Relaxed structures from a DFT study of CHCHCHCC adsorbed on Al-terminated θ-CuAl2(001)

They can include metastable forms and reference structures, such as a clean host or a free molecule. Learned potentials proposed many of the starting structures, and made any amorphous part.

A slab (Al64C5Cu24H3), relaxed in rev-vdW-DF2 with the first 48 atoms held:
96
Lattice="12.0884 0 0 0 12.0884 0 0 0 25" pbc="T T F"
Al 3.979 0.957 6
Al 10.023 0.957 6
Al 0.957 2.065 6
Al 7.001 2.065 6
Al 5.088 3.979 6
Al 11.132 3.979 6
Al 2.065 5.088 6
Al 8.11 5.088 6
Al 3.979 7.001 6
Al 10.023 7.001 6
Al 0.957 8.11 6
Al 7.001 8.11 6
Al 5.088 10.023 6
Al 11.132 10.023 6
Al 2.065 11.132 6
Al 8.11 11.132 6
Cu 0 0 7.218
Cu 6.044 0 7.218
Cu 3.022 3.022 7.218
Cu 9.066 3.022 7.218
Cu 0 6.044 7.218
Cu 6.044 6.044 7.218
Cu 3.022 9.066 7.218
Cu 9.066 9.066 7.218
Al 2.065 0.957 8.435
Al 8.11 0.957 8.435
Al 5.088 2.065 8.435
Al 11.132 2.065 8.435
Al 0.957 3.979 8.435
Al 7.001 3.979 8.435
Al 3.979 5.088 8.435
Al 10.023 5.088 8.435
Al 2.065 7.001 8.435
Al 8.11 7.001 8.435
Al 5.088 8.11 8.435
Al 11.132 8.11 8.435
Al 0.957 10.023 8.435
Al 7.001 10.023 8.435
Al 3.979 11.132 8.435
Al 10.023 11.132 8.435
Cu 0 0 9.653
Cu 6.044 0 9.653
Cu 3.022 3.022 9.653
Cu 9.066 3.022 9.653
Cu 0 6.044 9.653
Cu 6.044 6.044 9.653
Cu 3.022 9.066 9.653
Cu 9.066 9.066 9.653
Al 3.981 0.933 10.817
Al 10.002 0.953 10.835
Al 0.971 2.052 10.847
Al 5.116 3.945 10.798
Al 11.158 3.971 10.811
Al 2.1 5.099 10.812
Al 8.121 5.091 10.814
Al 3.982 7.004 10.811
Al 10.016 6.988 10.826
Al 0.959 8.127 10.834
Al 6.976 8.109 10.767
Al 11.16 10.025 10.809
Al 2.069 11.137 10.781
Al 8.138 11.121 10.833
Al 7.041 2.054 10.867
Al 5.074 10.012 10.883
Cu 3.018 2.984 12.122
Cu 6.037 6.049 12.07
Cu 0.019 6.073 12.117
Cu 9.102 9.062 12.115
Cu 6.118 12.026 12.05
Cu 12.081 0.034 12.163
Cu 9.063 3.025 12.159
Cu 3.025 9.074 12.151
Al 2.261 0.744 13.045
Al 9.923 11.209 13.025
Al 11.245 2.216 13.057
Al 1.003 4.036 13.144
Al 6.988 4.092 13.135
Al 10.009 5.159 13.096
Al 2.165 6.901 13.075
Al 8.11 6.972 13.095
Al 5.054 8.031 13.125
Al 11.214 8.183 13.098
Al 7.011 9.74 13.134
Al 0.968 10.054 13.143
Al 5.044 2.257 13.221
Al 4.047 5.035 13.16
Al 4.098 10.951 13.468
Al 8.028 1.364 13.606
C 6.145 0.799 13.915
C 5.869 11.561 14.311
C 9.026 12.057 14.678
C 6.874 10.74 15.048
H 9.922 0.254 15.254
C 8.187 11.142 15.381
H 6.438 9.967 15.691
H 8.613 10.644 16.264

A slab (Al64C5Cu24H3), relaxed in rev-vdW-DF2 with the first 48 atoms held:
96
Lattice="12.0884 0 0 0 12.0884 0 0 0 25" pbc="T T F"
Al 3.979 0.957 6
Al 10.023 0.957 6
Al 0.957 2.065 6
Al 7.001 2.065 6
Al 5.088 3.979 6
Al 11.132 3.979 6
Al 2.065 5.088 6
Al 8.11 5.088 6
Al 3.979 7.001 6
Al 10.023 7.001 6
Al 0.957 8.11 6
Al 7.001 8.11 6
Al 5.088 10.023 6
Al 11.132 10.023 6
Al 2.065 11.132 6
Al 8.11 11.132 6
Cu 0 0 7.218
Cu 6.044 0 7.218
Cu 3.022 3.022 7.218
Cu 9.066 3.022 7.218
Cu 0 6.044 7.218
Cu 6.044 6.044 7.218
Cu 3.022 9.066 7.218
Cu 9.066 9.066 7.218
Al 2.065 0.957 8.435
Al 8.11 0.957 8.435
Al 5.088 2.065 8.435
Al 11.132 2.065 8.435
Al 0.957 3.979 8.435
Al 7.001 3.979 8.435
Al 3.979 5.088 8.435
Al 10.023 5.088 8.435
Al 2.065 7.001 8.435
Al 8.11 7.001 8.435
Al 5.088 8.11 8.435
Al 11.132 8.11 8.435
Al 0.957 10.023 8.435
Al 7.001 10.023 8.435
Al 3.979 11.132 8.435
Al 10.023 11.132 8.435
Cu 0 0 9.653
Cu 6.044 0 9.653
Cu 3.022 3.022 9.653
Cu 9.066 3.022 9.653
Cu 0 6.044 9.653
Cu 6.044 6.044 9.653
Cu 3.022 9.066 9.653
Cu 9.066 9.066 9.653
Al 9.982 0.944 10.758
Al 7 2.081 10.804
Al 5.102 3.963 10.835
Al 11.174 3.961 10.839
Al 8.134 5.116 10.777
Al 3.956 6.965 10.784
Al 10.027 7.022 10.828
Al 6.968 8.146 10.805
Al 5.064 10.039 10.839
Al 11.148 9.995 10.834
Al 2.075 11.118 10.783
Al 8.084 11.162 10.835
Al 3.975 0.938 10.865
Al 0.926 2.042 10.887
Al 2.028 5.057 10.868
Al 0.972 8.085 10.863
Cu 2.948 2.954 12.057
Cu 9.11 3.065 12.064
Cu 6.069 6.023 12.097
Cu 3.028 9.032 12.13
Cu 9.055 9.119 12.128
Cu 12.029 12.067 12.115
Cu 6.017 0.032 12.165
Cu 0.005 6.029 12.175
Al 9.899 5.23 13.028
Al 11.029 1.99 13.067
Al 7.128 4 13.12
Al 2.194 6.89 13.103
Al 8.072 7.075 13.132
Al 5.08 8.067 13.132
Al 11.168 8.191 13.115
Al 0.965 10.009 13.133
Al 6.907 9.959 13.095
Al 3.9 11.175 13.098
Al 9.842 11.288 13.057
Al 8.016 1.146 13.228
Al 1.93 0.767 13.267
Al 5.267 2.108 13.335
Al 4.16 5.149 13.298
Al 0.829 4.217 13.596
C 3.786 3.293 13.918
C 2.423 3.1 14.217
C 11.732 2.945 14.711
C 1.888 1.996 15.05
H 10.792 3.191 15.229
C 0.531 2.109 15.437
H 2.583 1.476 15.722
H 0.19 1.558 16.322

A slab (Al64C5Cu24H3), relaxed in rev-vdW-DF2 with the first 48 atoms held:
96
Lattice="12.0884 0 0 0 12.0884 0 0 0 25" pbc="T T F"
Al 3.979 0.957 6
Al 10.023 0.957 6
Al 0.957 2.065 6
Al 7.001 2.065 6
Al 5.088 3.979 6
Al 11.132 3.979 6
Al 2.065 5.088 6
Al 8.11 5.088 6
Al 3.979 7.001 6
Al 10.023 7.001 6
Al 0.957 8.11 6
Al 7.001 8.11 6
Al 5.088 10.023 6
Al 11.132 10.023 6
Al 2.065 11.132 6
Al 8.11 11.132 6
Cu 0 0 7.218
Cu 6.044 0 7.218
Cu 3.022 3.022 7.218
Cu 9.066 3.022 7.218
Cu 0 6.044 7.218
Cu 6.044 6.044 7.218
Cu 3.022 9.066 7.218
Cu 9.066 9.066 7.218
Al 2.065 0.957 8.435
Al 8.11 0.957 8.435
Al 5.088 2.065 8.435
Al 11.132 2.065 8.435
Al 0.957 3.979 8.435
Al 7.001 3.979 8.435
Al 3.979 5.088 8.435
Al 10.023 5.088 8.435
Al 2.065 7.001 8.435
Al 8.11 7.001 8.435
Al 5.088 8.11 8.435
Al 11.132 8.11 8.435
Al 0.957 10.023 8.435
Al 7.001 10.023 8.435
Al 3.979 11.132 8.435
Al 10.023 11.132 8.435
Cu 0 0 9.653
Cu 6.044 0 9.653
Cu 3.022 3.022 9.653
Cu 9.066 3.022 9.653
Cu 0 6.044 9.653
Cu 6.044 6.044 9.653
Cu 3.022 9.066 9.653
Cu 9.066 9.066 9.653
Al 10.011 0.934 10.802
Al 3.987 0.963 10.806
Al 0.931 2.088 10.808
Al 5.138 3.923 10.761
Al 11.12 3.98 10.834
Al 2.076 5.128 10.828
Al 8.124 5.094 10.805
Al 10.016 6.99 10.837
Al 0.944 8.12 10.798
Al 6.972 8.118 10.785
Al 5.086 10.017 10.803
Al 11.129 10.012 10.807
Al 2.091 11.161 10.822
Al 6.992 2.052 10.89
Al 3.986 7.044 10.88
Al 8.102 11.11 10.86
Cu 0.017 0.006 12.108
Cu 2.986 3.037 12.108
Cu 9.014 3.022 12.144
Cu 6.057 6.053 12.07
Cu 9.008 9.05 12.144
Cu 3.004 9.116 12.091
Cu 0.027 6.06 12.169
Cu 6.067 12.079 12.172
Al 3.968 5.093 12.909
Al 8.276 0.804 13.056
Al 2.086 0.95 13.116
Al 11.096 2.042 13.13
Al 0.844 3.895 13.081
Al 9.974 5.124 13.123
Al 8.089 6.964 13.129
Al 11.128 8.158 13.117
Al 6.743 9.765 13.069
Al 0.924 10.012 13.103
Al 3.957 11.173 13.12
Al 4.919 1.981 13.211
Al 6.963 4.053 13.156
Al 1.967 7.189 13.247
Al 10.111 11.05 13.169
Al 4.795 7.908 13.399
C 3.458 6.55 14.415
C 6.008 2.99 14.63
C 4.007 5.464 14.95
H 6.73 2.213 14.952
C 5.431 3.605 15.794
C 4.562 4.686 15.953
H 5.754 3.171 16.749
H 4.317 4.97 16.984

A slab (Al64C5Cu24H3), relaxed in rev-vdW-DF2 with the first 48 atoms held:
96
Lattice="12.0884 0 0 0 12.0884 0 0 0 25" pbc="T T F"
Al 3.979 0.957 6
Al 10.023 0.957 6
Al 0.957 2.065 6
Al 7.001 2.065 6
Al 5.088 3.979 6
Al 11.132 3.979 6
Al 2.065 5.088 6
Al 8.11 5.088 6
Al 3.979 7.001 6
Al 10.023 7.001 6
Al 0.957 8.11 6
Al 7.001 8.11 6
Al 5.088 10.023 6
Al 11.132 10.023 6
Al 2.065 11.132 6
Al 8.11 11.132 6
Cu 0 0 7.218
Cu 6.044 0 7.218
Cu 3.022 3.022 7.218
Cu 9.066 3.022 7.218
Cu 0 6.044 7.218
Cu 6.044 6.044 7.218
Cu 3.022 9.066 7.218
Cu 9.066 9.066 7.218
Al 2.065 0.957 8.435
Al 8.11 0.957 8.435
Al 5.088 2.065 8.435
Al 11.132 2.065 8.435
Al 0.957 3.979 8.435
Al 7.001 3.979 8.435
Al 3.979 5.088 8.435
Al 10.023 5.088 8.435
Al 2.065 7.001 8.435
Al 8.11 7.001 8.435
Al 5.088 8.11 8.435
Al 11.132 8.11 8.435
Al 0.957 10.023 8.435
Al 7.001 10.023 8.435
Al 3.979 11.132 8.435
Al 10.023 11.132 8.435
Cu 0 0 9.653
Cu 6.044 0 9.653
Cu 3.022 3.022 9.653
Cu 9.066 3.022 9.653
Cu 0 6.044 9.653
Cu 6.044 6.044 9.653
Cu 3.022 9.066 9.653
Cu 9.066 9.066 9.653
Al 3.964 0.919 10.772
Al 10.004 0.933 10.828
Al 0.971 2.077 10.829
Al 7.019 2.08 10.812
Al 5.127 3.969 10.835
Al 11.164 3.982 10.802
Al 2.094 5.118 10.801
Al 8.088 5.08 10.831
Al 9.981 7.001 10.824
Al 6.993 8.11 10.819
Al 0.922 8.159 10.813
Al 5.116 10.008 10.785
Al 11.091 10.055 10.837
Al 2.071 11.131 10.824
Al 4.01 7.019 10.882
Al 8.104 11.128 10.918
Cu 6.082 -0.001 12.057
Cu 12.08 0.026 12.142
Cu 3.049 3.018 12.133
Cu 9.114 3.062 12.086
Cu 12.07 6.093 12.109
Cu 3.035 9.077 12.129
Cu 6.037 6.005 12.203
Cu 8.985 9.112 12.171
Al 5.122 2.069 12.99
Al 11.256 2.194 13.047
Al 2.171 0.863 13.085
Al 0.994 4.052 13.132
Al 3.882 5.149 13.101
Al 10.017 5.153 13.101
Al 2.058 7.011 13.107
Al 11.115 8.171 13.104
Al 5.28 8.32 13.079
Al 0.922 10.004 13.106
Al 4.07 11.117 13.145
Al 8.062 1.177 13.173
Al 8.112 7.01 13.151
Al 10.105 11.072 13.228
Al 7.284 4.177 13.405
Al 7.027 10.294 13.582
C 6.532 2.599 14.384
C 8.971 12.07 14.502
H 9.566 0.614 15.196
C 6.667 1.54 15.153
C 7.779 11.401 15.201
C 6.794 0.323 15.71
H 8.057 10.692 16.001
H 6.156 0.061 16.562

A slab (Al64C5Cu24H3), relaxed in rev-vdW-DF2 with the first 48 atoms held:
96
Lattice="12.0884 0 0 0 12.0884 0 0 0 25" pbc="T T F"
Al 3.979 0.957 6
Al 10.023 0.957 6
Al 0.957 2.065 6
Al 7.001 2.065 6
Al 5.088 3.979 6
Al 11.132 3.979 6
Al 2.065 5.088 6
Al 8.11 5.088 6
Al 3.979 7.001 6
Al 10.023 7.001 6
Al 0.957 8.11 6
Al 7.001 8.11 6
Al 5.088 10.023 6
Al 11.132 10.023 6
Al 2.065 11.132 6
Al 8.11 11.132 6
Cu 0 0 7.218
Cu 6.044 0 7.218
Cu 3.022 3.022 7.218
Cu 9.066 3.022 7.218
Cu 0 6.044 7.218
Cu 6.044 6.044 7.218
Cu 3.022 9.066 7.218
Cu 9.066 9.066 7.218
Al 2.065 0.957 8.435
Al 8.11 0.957 8.435
Al 5.088 2.065 8.435
Al 11.132 2.065 8.435
Al 0.957 3.979 8.435
Al 7.001 3.979 8.435
Al 3.979 5.088 8.435
Al 10.023 5.088 8.435
Al 2.065 7.001 8.435
Al 8.11 7.001 8.435
Al 5.088 8.11 8.435
Al 11.132 8.11 8.435
Al 0.957 10.023 8.435
Al 7.001 10.023 8.435
Al 3.979 11.132 8.435
Al 10.023 11.132 8.435
Cu 0 0 9.653
Cu 6.044 0 9.653
Cu 3.022 3.022 9.653
Cu 9.066 3.022 9.653
Cu 0 6.044 9.653
Cu 6.044 6.044 9.653
Cu 3.022 9.066 9.653
Cu 9.066 9.066 9.653
Al 9.964 0.914 10.798
Al 0.937 2.077 10.762
Al 6.961 2.054 10.781
Al 5.083 3.956 10.792
Al 11.125 3.976 10.8
Al 2.092 5.116 10.826
Al 3.998 6.994 10.804
Al 0.975 8.146 10.772
Al 5.157 9.97 10.803
Al 11.142 10.022 10.781
Al 8.075 11.085 10.834
Al 2.041 11.156 10.844
Al 3.974 0.974 10.888
Al 8.123 5.074 10.854
Al 10.05 7.001 10.877
Al 7.035 8.083 10.866
Cu 2.996 3.019 12.138
Cu 8.995 3.005 12.132
Cu 6.093 5.984 12.148
Cu 3.044 9.089 12.103
Cu 6.03 12.069 12.081
Cu 12.041 12.082 12.093
Cu 0.035 6.142 12.157
Cu 9.134 9.025 12.179
Al 8.071 0.924 13.121
Al 11.06 2.091 13.08
Al 6.708 3.657 13.065
Al 0.859 4.007 13.072
Al 3.983 5.095 13.126
Al 8.255 6.853 13.092
Al 2.166 7.006 13.122
Al 5.108 8.029 13.129
Al 11.583 8.527 13.081
Al 4.019 11.107 13.068
Al 9.973 11.167 13.113
Al 10.099 5.019 13.173
Al 1.638 1.329 13.292
Al 7.184 10.105 13.292
Al 4.731 1.865 13.58
Al 1.383 10.556 13.606
C 2.604 12.046 14.338
C 5.92 9.201 14.59
C 3.904 0.349 14.767
C 4.798 10.063 15.055
C 4.924 11.459 15.114
H 5.955 11.838 15.14
H 6.372 8.523 15.335
H 3.829 9.617 15.321
